Relaxed structures from a DFT study of the reaction AsHC(CH3)3* → AsH* + H* + CH2C(CH3)2(g) (β-hydride elimination; the group's β H atom goes to a surface Ge atom that is three or more bonds from its site) at the two atoms of one dimer (Ge-AsHC(CH3)3 and Ge-H) on otherwise clean Si(001)-2×1, with its top layer of Ge

They can include metastable forms and reference structures, such as a clean host or a free molecule. Learned potentials proposed many of the starting structures, and made any amorphous part.

A slab (AsC4Ge16H43Si96), relaxed in r2SCAN+rVV10 with the first 64 atoms held:
160
Lattice="15.3748 0 0 0 15.3748 0 0 0 27.5" pbc="T T F"
H 1.922 0.789 6
H 5.766 0.789 6
H 9.609 0.789 6
H 13.453 0.789 6
H 1.922 3.055 6
H 5.766 3.055 6
H 9.609 3.055 6
H 13.453 3.055 6
H 1.922 4.633 6
H 5.766 4.633 6
H 9.609 4.633 6
H 13.453 4.633 6
H 1.922 6.899 6
H 5.766 6.899 6
H 9.609 6.899 6
H 13.453 6.899 6
H 1.922 8.476 6
H 5.766 8.476 6
H 9.609 8.476 6
H 13.453 8.476 6
H 1.922 10.742 6
H 5.766 10.742 6
H 9.609 10.742 6
H 13.453 10.742 6
H 1.922 12.32 6
H 5.766 12.32 6
H 9.609 12.32 6
H 13.453 12.32 6
H 1.922 14.586 6
H 5.766 14.586 6
H 9.609 14.586 6
H 13.453 14.586 6
Si 1.922 1.922 6.968
Si 5.766 1.922 6.968
Si 9.609 1.922 6.968
Si 13.453 1.922 6.968
Si 1.922 5.766 6.968
Si 5.766 5.766 6.968
Si 9.609 5.766 6.968
Si 13.453 5.766 6.968
Si 1.922 9.609 6.968
Si 5.766 9.609 6.968
Si 9.609 9.609 6.968
Si 13.453 9.609 6.968
Si 1.922 13.453 6.968
Si 5.766 13.453 6.968
Si 9.609 13.453 6.968
Si 13.453 13.453 6.968
Si 0 1.922 8.327
Si 3.844 1.922 8.327
Si 7.687 1.922 8.327
Si 11.531 1.922 8.327
Si 0 5.766 8.327
Si 3.844 5.766 8.327
Si 7.687 5.766 8.327
Si 11.531 5.766 8.327
Si 0 9.609 8.327
Si 3.844 9.609 8.327
Si 7.687 9.609 8.327
Si 11.531 9.609 8.327
Si 0 13.453 8.327
Si 3.844 13.453 8.327
Si 7.687 13.453 8.327
Si 11.531 13.453 8.327
Si 3.896 0 9.685
Si 7.677 0 9.687
Si 11.581 0 9.686
Si 15.361 0 9.686
Si 3.865 3.845 9.687
Si 7.636 3.843 9.686
Si 11.538 3.84 9.679
Si 15.329 3.84 9.677
Si 3.899 7.687 9.69
Si 7.665 7.687 9.683
Si 11.569 7.687 9.684
Si 15.363 7.688 9.684
Si 3.866 11.53 9.687
Si 7.637 11.532 9.686
Si 11.542 11.535 9.677
Si 15.33 11.535 9.677
Si 1.946 0 10.964
Si 9.635 0 10.974
Si 1.902 3.842 10.958
Si 9.585 3.845 10.966
Si 1.946 7.688 10.967
Si 9.618 7.686 10.965
Si 1.903 11.534 10.958
Si 9.589 11.532 10.962
Si 5.792 0.001 11.122
Si 13.475 0 11.123
Si 13.429 3.828 11.096
Si 5.747 3.853 11.134
Si 5.792 7.687 11.137
Si 13.469 7.688 11.107
Si 5.748 11.521 11.133
Si 13.43 11.548 11.097
Si 1.922 1.924 12.298
Si 9.605 1.926 12.309
Si 1.918 5.76 12.298
Si 9.559 5.762 12.293
Si 1.92 9.616 12.298
Si 9.567 9.614 12.285
Si 9.606 13.448 12.308
Si 1.923 13.452 12.299
Si 5.766 1.923 12.518
Si 13.451 1.923 12.517
Si 13.465 5.747 12.476
Si 5.788 5.769 12.548
Si 5.79 9.605 12.546
Si 13.465 9.628 12.477
Si 5.766 13.453 12.517
Si 13.451 13.451 12.518
Si 11.457 5.78 13.713
Si 11.458 9.595 13.715
Si 3.769 1.796 13.794
Si 11.457 1.788 13.803
Si 0.073 2.05 13.791
Si 7.756 2.052 13.805
Si 0.059 5.612 13.778
Si 7.789 5.686 13.841
Si 3.766 5.892 13.79
Si 3.769 9.484 13.79
Si 7.798 9.688 13.827
Si 0.06 9.759 13.776
Si 0.074 13.32 13.792
Si 7.758 13.324 13.802
Si 3.77 13.581 13.794
Si 11.457 13.587 13.803
Ge 0.875 7.686 14.546
Ge 8.62 0 14.603
Ge 2.91 3.846 14.609
Ge 10.536 3.8 14.631
Ge 2.912 11.53 14.609
Ge 10.537 11.576 14.636
Ge 0.934 15.372 14.6
Ge 10.829 7.686 14.984
Ge 8.337 7.696 15.06
Ge 3.315 0.001 15.405
Ge 11.003 0.001 15.41
Ge 0.52 3.839 15.41
Ge 8.167 3.848 15.423
Ge 3.223 7.687 15.362
Ge 0.522 11.531 15.41
Ge 8.163 11.524 15.419
H 5.808 6.438 16.428
H 11.455 7.683 16.387
H 5.672 9.042 16.557
C 5.818 6.434 17.522
As 8.353 7.93 17.494
C 5.708 8.956 17.647
H 8.753 6.466 17.66
H 6.359 5.543 17.848
H 4.778 6.349 17.859
H 4.674 8.933 18.009
H 6.187 9.857 18.039
C 6.448 7.698 18.086
C 6.499 7.624 19.611
H 7.056 6.749 19.953
H 5.481 7.547 20.008
H 6.96 8.515 20.043

A slab (AsC4Ge16H43Si96), relaxed in r2SCAN+rVV10 with the first 64 atoms held:
160
Lattice="15.3748 0 0 0 15.3748 0 0 0 27.5" pbc="T T F"
H 1.922 0.789 6
H 5.766 0.789 6
H 9.609 0.789 6
H 13.453 0.789 6
H 1.922 3.055 6
H 5.766 3.055 6
H 9.609 3.055 6
H 13.453 3.055 6
H 1.922 4.633 6
H 5.766 4.633 6
H 9.609 4.633 6
H 13.453 4.633 6
H 1.922 6.899 6
H 5.766 6.899 6
H 9.609 6.899 6
H 13.453 6.899 6
H 1.922 8.476 6
H 5.766 8.476 6
H 9.609 8.476 6
H 13.453 8.476 6
H 1.922 10.742 6
H 5.766 10.742 6
H 9.609 10.742 6
H 13.453 10.742 6
H 1.922 12.32 6
H 5.766 12.32 6
H 9.609 12.32 6
H 13.453 12.32 6
H 1.922 14.586 6
H 5.766 14.586 6
H 9.609 14.586 6
H 13.453 14.586 6
Si 1.922 1.922 6.968
Si 5.766 1.922 6.968
Si 9.609 1.922 6.968
Si 13.453 1.922 6.968
Si 1.922 5.766 6.968
Si 5.766 5.766 6.968
Si 9.609 5.766 6.968
Si 13.453 5.766 6.968
Si 1.922 9.609 6.968
Si 5.766 9.609 6.968
Si 9.609 9.609 6.968
Si 13.453 9.609 6.968
Si 1.922 13.453 6.968
Si 5.766 13.453 6.968
Si 9.609 13.453 6.968
Si 13.453 13.453 6.968
Si 0 1.922 8.327
Si 3.844 1.922 8.327
Si 7.687 1.922 8.327
Si 11.531 1.922 8.327
Si 0 5.766 8.327
Si 3.844 5.766 8.327
Si 7.687 5.766 8.327
Si 11.531 5.766 8.327
Si 0 9.609 8.327
Si 3.844 9.609 8.327
Si 7.687 9.609 8.327
Si 11.531 9.609 8.327
Si 0 13.453 8.327
Si 3.844 13.453 8.327
Si 7.687 13.453 8.327
Si 11.531 13.453 8.327
Si 3.86 0 9.687
Si 7.638 0 9.686
Si 11.542 0 9.686
Si 15.323 0 9.683
Si 3.893 3.843 9.684
Si 7.673 3.841 9.681
Si 11.579 3.843 9.686
Si 15.358 3.843 9.683
Si 3.859 7.687 9.686
Si 7.644 7.687 9.684
Si 11.55 7.687 9.681
Si 15.321 7.687 9.684
Si 3.893 11.532 9.684
Si 7.674 11.534 9.68
Si 11.58 11.532 9.684
Si 15.358 11.533 9.681
Si 1.899 0.001 10.962
Si 9.584 0 10.972
Si 1.942 3.845 10.962
Si 9.625 3.845 10.964
Si 1.897 7.687 10.96
Si 9.594 7.689 10.962
Si 1.941 11.537 10.958
Si 9.627 11.534 10.962
Si 13.428 0 11.118
Si 5.792 3.838 11.117
Si 13.477 3.845 11.119
Si 5.751 7.685 11.119
Si 13.43 7.687 11.124
Si 5.792 11.533 11.116
Si 13.477 11.53 11.118
Si 5.745 15.372 11.126
Si 1.921 1.923 12.296
Si 9.615 1.926 12.306
Si 1.918 5.766 12.299
Si 9.643 5.765 12.288
Si 1.916 9.614 12.287
Si 9.648 9.615 12.284
Si 1.924 13.455 12.3
Si 9.615 13.451 12.308
Si 5.77 1.921 12.522
Si 13.454 1.921 12.512
Si 5.76 5.761 12.514
Si 13.442 5.761 12.519
Si 5.761 9.609 12.511
Si 13.444 9.614 12.518
Si 5.772 13.448 12.523
Si 13.455 13.453 12.513
Si 0.073 1.79 13.789
Si 7.767 1.785 13.805
Si 3.768 2.041 13.788
Si 11.465 2.048 13.799
Si 3.763 5.625 13.791
Si 11.442 5.677 13.789
Si 7.778 5.799 13.763
Si 0.067 5.895 13.79
Si 0.07 9.478 13.785
Si 7.782 9.571 13.756
Si 3.756 9.733 13.774
Si 11.444 9.702 13.787
Si 3.773 13.315 13.795
Si 11.467 13.323 13.8
Si 0.075 13.58 13.792
Si 7.768 13.583 13.807
Ge 0.925 3.843 14.598
Ge 8.695 3.795 14.635
Ge 2.907 7.68 14.601
Ge 0.932 11.526 14.599
Ge 8.695 11.572 14.641
Ge 2.908 15.365 14.601
Ge 10.605 15.372 14.606
Ge 10.959 7.69 14.967
Ge 8.467 7.691 15.075
Ge 3.308 3.832 15.397
Ge 11.071 3.86 15.402
Ge 0.523 7.688 15.404
Ge 3.316 11.516 15.399
Ge 11.074 11.513 15.405
Ge 0.527 15.373 15.405
Ge 8.222 15.372 15.412
H 5.819 6.271 15.999
H 5.486 8.805 16.071
H 11.457 7.69 16.423
C 5.686 6.245 17.085
C 5.332 8.721 17.152
H 4.622 6.059 17.279
H 4.257 8.584 17.327
H 6.245 5.391 17.474
As 8.065 7.964 17.459
H 5.615 9.674 17.606
C 6.113 7.55 17.733
H 8.566 6.557 17.759
C 5.918 7.477 19.246
H 4.86 7.303 19.471
H 6.49 6.658 19.686
H 6.216 8.406 19.738

A slab (AsGe16H35Si96), relaxed in r2SCAN+rVV10 with the first 64 atoms held:
148
Lattice="15.3748 0 0 0 15.3748 0 0 0 27.5" pbc="T T F"
H 1.922 0.789 6
H 5.766 0.789 6
H 9.609 0.789 6
H 13.453 0.789 6
H 1.922 3.055 6
H 5.766 3.055 6
H 9.609 3.055 6
H 13.453 3.055 6
H 1.922 4.633 6
H 5.766 4.633 6
H 9.609 4.633 6
H 13.453 4.633 6
H 1.922 6.899 6
H 5.766 6.899 6
H 9.609 6.899 6
H 13.453 6.899 6
H 1.922 8.476 6
H 5.766 8.476 6
H 9.609 8.476 6
H 13.453 8.476 6
H 1.922 10.742 6
H 5.766 10.742 6
H 9.609 10.742 6
H 13.453 10.742 6
H 1.922 12.32 6
H 5.766 12.32 6
H 9.609 12.32 6
H 13.453 12.32 6
H 1.922 14.586 6
H 5.766 14.586 6
H 9.609 14.586 6
H 13.453 14.586 6
Si 1.922 1.922 6.968
Si 5.766 1.922 6.968
Si 9.609 1.922 6.968
Si 13.453 1.922 6.968
Si 1.922 5.766 6.968
Si 5.766 5.766 6.968
Si 9.609 5.766 6.968
Si 13.453 5.766 6.968
Si 1.922 9.609 6.968
Si 5.766 9.609 6.968
Si 9.609 9.609 6.968
Si 13.453 9.609 6.968
Si 1.922 13.453 6.968
Si 5.766 13.453 6.968
Si 9.609 13.453 6.968
Si 13.453 13.453 6.968
Si 0 1.922 8.327
Si 3.844 1.922 8.327
Si 7.687 1.922 8.327
Si 11.531 1.922 8.327
Si 0 5.766 8.327
Si 3.844 5.766 8.327
Si 7.687 5.766 8.327
Si 11.531 5.766 8.327
Si 0 9.609 8.327
Si 3.844 9.609 8.327
Si 7.687 9.609 8.327
Si 11.531 9.609 8.327
Si 0 13.453 8.327
Si 3.844 13.453 8.327
Si 7.687 13.453 8.327
Si 11.531 13.453 8.327
Si 3.865 0.003 9.696
Si 7.639 0.002 9.696
Si 11.525 0.006 9.7
Si 15.321 0 9.686
Si 3.888 3.835 9.674
Si 7.671 3.838 9.672
Si 11.6 3.828 9.664
Si 15.367 3.842 9.683
Si 3.855 7.695 9.677
Si 7.645 7.692 9.675
Si 11.572 7.704 9.663
Si 15.333 7.691 9.683
Si 3.891 11.528 9.691
Si 7.669 11.531 9.691
Si 11.555 11.524 9.705
Si 15.345 11.53 9.691
Si 9.648 3.803 10.913
Si 9.617 7.732 10.917
Si 1.897 -0.001 10.965
Si 9.57 0.023 11.012
Si 1.949 3.842 10.966
Si 1.905 7.688 10.967
Si 1.934 11.531 10.964
Si 9.601 11.515 11.01
Si 5.753 0.008 11.146
Si 5.779 3.817 11.096
Si 13.482 3.84 11.113
Si 5.742 7.704 11.097
Si 13.442 7.702 11.116
Si 5.791 11.528 11.134
Si 13.457 11.525 11.137
Si 13.421 15.371 11.121
Si 9.731 5.766 12.113
Si 1.914 1.92 12.302
Si 1.951 5.765 12.303
Si 1.908 9.611 12.302
Si 1.914 13.453 12.302
Si 9.594 13.456 12.327
Si 9.54 1.959 12.356
Si 5.751 5.761 12.43
Si 9.588 9.583 12.358
Si 13.455 1.921 12.515
Si 13.495 5.768 12.489
Si 5.757 9.599 12.537
Si 13.419 9.607 12.546
Si 5.763 13.45 12.532
Si 13.438 13.455 12.528
Si 5.782 1.933 12.559
Si 7.863 5.749 13.426
Si 11.468 5.772 13.691
Si 0.071 1.789 13.803
Si 11.441 1.967 13.776
Si 3.763 2.052 13.793
Si 3.806 5.635 13.796
Si 0.099 5.89 13.786
Si 0.06 9.473 13.798
Si 3.753 9.74 13.793
Si 11.405 9.682 13.833
Si 3.76 13.323 13.798
Si 11.445 13.321 13.822
Si 0.066 13.576 13.796
Si 7.753 13.573 13.826
Si 7.75 1.906 13.922
Si 7.72 9.49 13.889
Ge 2.904 0.002 14.608
Ge 0.946 3.839 14.605
Ge 2.92 7.679 14.602
Ge 0.924 11.523 14.607
Ge 10.527 15.34 14.65
Ge 8.657 11.541 14.675
Ge 10.816 3.908 15.018
Ge 8.324 4.04 15.004
Ge 8.398 7.425 15.017
Ge 10.884 7.664 15.003
Ge 8.162 0.012 15.438
Ge 3.331 3.843 15.41
Ge 0.537 7.678 15.407
Ge 3.307 11.53 15.412
Ge 11.039 11.512 15.423
Ge 0.522 15.368 15.411
H 11.398 3.937 16.438
H 11.412 7.572 16.443
As 7.477 5.752 16.699
H 8.706 5.74 17.599
